Relaxed structures from a DFT study of a neutral In atom on Si's site in clean Si(001)-2×1, with its top layer of Sb

They can include metastable forms and reference structures, such as a clean host or a free molecule. Learned potentials proposed many of the starting structures, and made any amorphous part.

A slab (H32InSb16Si207, net moment 1 μB), relaxed in r2SCAN+rVV10 with the first 64 atoms held:
256
Lattice="15.3748 0 0 0 15.3748 0 0 0 32.5" pbc="T T F"
H 1.133 1.922 6
H 2.711 1.922 6
H 4.977 1.922 6
H 6.554 1.922 6
H 8.82 1.922 6
H 10.398 1.922 6
H 12.664 1.922 6
H 14.242 1.922 6
H 1.133 5.766 6
H 2.711 5.766 6
H 4.977 5.766 6
H 6.554 5.766 6
H 8.82 5.766 6
H 10.398 5.766 6
H 12.664 5.766 6
H 14.242 5.766 6
H 1.133 9.609 6
H 2.711 9.609 6
H 4.977 9.609 6
H 6.554 9.609 6
H 8.82 9.609 6
H 10.398 9.609 6
H 12.664 9.609 6
H 14.242 9.609 6
H 1.133 13.453 6
H 2.711 13.453 6
H 4.977 13.453 6
H 6.554 13.453 6
H 8.82 13.453 6
H 10.398 13.453 6
H 12.664 13.453 6
H 14.242 13.453 6
Si 0 1.922 6.968
Si 3.844 1.922 6.968
Si 7.687 1.922 6.968
Si 11.531 1.922 6.968
Si 0 5.766 6.968
Si 3.844 5.766 6.968
Si 7.687 5.766 6.968
Si 11.531 5.766 6.968
Si 0 9.609 6.968
Si 3.844 9.609 6.968
Si 7.687 9.609 6.968
Si 11.531 9.609 6.968
Si 0 13.453 6.968
Si 3.844 13.453 6.968
Si 7.687 13.453 6.968
Si 11.531 13.453 6.968
Si 0 0 8.327
Si 3.844 0 8.327
Si 7.687 0 8.327
Si 11.531 0 8.327
Si 0 3.844 8.327
Si 3.844 3.844 8.327
Si 7.687 3.844 8.327
Si 11.531 3.844 8.327
Si 0 7.687 8.327
Si 3.844 7.687 8.327
Si 7.687 7.687 8.327
Si 11.531 7.687 8.327
Si 0 11.531 8.327
Si 3.844 11.531 8.327
Si 7.687 11.531 8.327
Si 11.531 11.531 8.327
Si 1.923 0.003 9.683
Si 5.765 0.002 9.689
Si 13.454 0.002 9.689
Si 1.923 3.847 9.684
Si 5.755 3.83 9.672
Si 9.619 3.831 9.672
Si 13.452 3.847 9.691
Si 1.922 7.69 9.685
Si 5.768 7.688 9.691
Si 9.605 7.685 9.691
Si 13.452 7.689 9.692
Si 1.922 11.535 9.683
Si 9.615 11.539 9.678
Si 13.452 11.532 9.691
Si 5.755 11.55 9.673
Si 9.612 15.373 9.683
Si 1.928 1.925 11.042
Si 9.616 1.918 11.044
Si 5.757 5.739 11.023
Si 9.619 5.741 11.026
Si 1.924 5.768 11.043
Si 1.919 9.614 11.042
Si 5.75 9.637 11.024
Si 9.613 9.619 11.038
Si 1.926 13.457 11.042
Si 9.615 13.454 11.047
Si 5.773 1.921 11.055
Si 13.459 1.924 11.052
Si 13.451 5.768 11.058
Si 13.448 9.61 11.057
Si 5.772 13.458 11.056
Si 13.458 13.455 11.053
Si 7.68 5.637 12.327
Si 7.665 9.756 12.335
Si 0.014 1.926 12.408
Si 3.845 1.926 12.407
Si 7.703 1.898 12.413
Si 11.533 1.925 12.409
Si 0.008 5.77 12.409
Si 3.844 5.766 12.404
Si 11.521 5.772 12.417
Si 0.005 9.614 12.41
Si 3.836 9.623 12.405
Si 11.52 9.609 12.422
Si 0.012 13.458 12.408
Si 3.842 13.462 12.408
Si 7.7 13.483 12.414
Si 11.533 13.457 12.41
Si 0.02 0.005 13.77
Si 3.845 0.007 13.771
Si 7.711 0.004 13.779
Si 11.534 0.004 13.771
Si 0.021 3.848 13.77
Si 3.844 3.848 13.768
Si 7.715 3.806 13.76
Si 11.535 3.846 13.771
Si 0.02 7.693 13.769
Si 3.807 7.695 13.761
In 7.752 7.682 13.779
Si 11.564 7.689 13.791
Si 0.018 11.537 13.77
Si 3.841 11.541 13.77
Si 11.533 11.537 13.773
Si 7.709 11.577 13.771
Si 5.776 0.01 15.113
Si 13.466 0.006 15.112
Si 1.934 3.848 15.15
Si 5.781 3.85 15.101
Si 13.467 3.849 15.112
Si 13.485 7.693 15.118
Si 5.773 11.549 15.109
Si 13.465 11.538 15.114
Si 1.933 0.008 15.151
Si 9.626 0.007 15.157
Si 9.626 3.856 15.152
Si 1.911 7.696 15.154
Si 5.613 7.713 15.212
Si 1.931 11.542 15.152
Si 9.625 11.533 15.156
Si 9.758 7.697 15.281
Si 1.938 1.929 16.522
Si 5.782 1.933 16.463
Si 9.631 1.933 16.521
Si 13.471 1.928 16.465
Si 1.946 5.77 16.519
Si 5.787 5.759 16.474
Si 13.478 5.769 16.469
Si 1.943 9.621 16.522
Si 5.773 9.644 16.49
Si 13.475 9.619 16.469
Si 1.936 13.462 16.523
Si 5.779 13.465 16.467
Si 9.63 13.457 16.523
Si 13.469 13.46 16.466
Si 9.675 5.752 16.563
Si 9.672 9.637 16.567
Si 7.677 1.933 17.849
Si 3.891 1.931 17.853
Si 11.584 1.93 17.858
Si 15.362 1.929 17.855
Si 11.61 5.747 17.892
Si 3.888 5.764 17.867
Si 7.69 5.778 17.852
Si 15.369 5.77 17.856
Si 3.879 9.639 17.878
Si 7.686 9.618 17.855
Si 11.607 9.644 17.894
Si 15.365 9.622 17.857
Si 3.888 13.466 17.856
Si 7.676 13.462 17.851
Si 11.582 13.462 17.859
Si 15.361 13.463 17.855
Si 3.906 0.012 19.216
Si 7.667 0.01 19.21
Si 11.597 0.009 19.217
Si 15.352 0.009 19.217
Si 3.907 3.843 19.225
Si 11.618 3.834 19.242
Si 15.357 3.848 19.218
Si 7.671 3.854 19.211
Si 3.916 7.698 19.212
Si 7.672 7.697 19.213
Si 11.607 7.696 19.219
Si 15.359 7.696 19.212
Si 7.669 11.541 19.213
Si 15.355 11.544 19.22
Si 3.901 11.557 19.233
Si 11.617 11.558 19.244
Si 1.942 0.011 20.488
Si 9.631 0.01 20.484
Si 1.942 3.85 20.495
Si 9.636 3.851 20.487
Si 1.947 7.697 20.485
Si 9.638 7.697 20.485
Si 1.937 11.549 20.5
Si 9.634 11.544 20.488
Si 5.789 0.011 20.657
Si 13.477 0.01 20.666
Si 13.491 3.842 20.682
Si 5.794 3.852 20.659
Si 5.794 7.697 20.659
Si 13.482 7.697 20.665
Si 5.792 11.544 20.661
Si 13.489 11.553 20.683
Si 1.946 1.927 21.821
Si 9.633 1.93 21.814
Si 1.95 5.776 21.814
Si 9.637 5.775 21.81
Si 1.949 9.619 21.814
Si 9.637 9.619 21.81
Si 1.943 13.471 21.824
Si 9.633 13.465 21.814
Si 5.793 1.931 22.053
Si 13.486 1.923 22.073
Si 5.793 5.775 22.052
Si 13.484 5.775 22.061
Si 5.793 9.62 22.053
Si 13.484 9.619 22.061
Si 5.793 13.465 22.055
Si 13.485 13.472 22.074
Si 0.144 1.925 23.293
Si 3.761 1.931 23.275
Si 7.826 1.93 23.276
Si 11.442 1.93 23.278
Si 0.143 5.778 23.28
Si 3.76 5.776 23.273
Si 7.828 5.776 23.272
Si 11.444 5.775 23.274
Si 0.143 9.618 23.281
Si 3.76 9.62 23.273
Si 7.828 9.619 23.272
Si 11.444 9.619 23.275
Si 0.142 13.474 23.296
Si 3.76 13.466 23.276
Si 7.825 13.466 23.277
Si 11.441 13.466 23.278
Sb 0.494 0.013 24.985
Sb 3.442 0.011 24.964
Sb 8.155 0.011 24.963
Sb 11.103 0.011 24.964
Sb 0.48 3.857 24.964
Sb 3.428 3.855 24.958
Sb 8.16 3.855 24.958
Sb 11.108 3.854 24.959
Sb 0.483 7.698 24.965
Sb 3.43 7.698 24.958
Sb 8.16 7.697 24.956
Sb 11.108 7.697 24.958
Sb 0.481 11.54 24.964
Sb 3.429 11.542 24.958
Sb 8.159 11.54 24.957
Sb 11.107 11.541 24.958
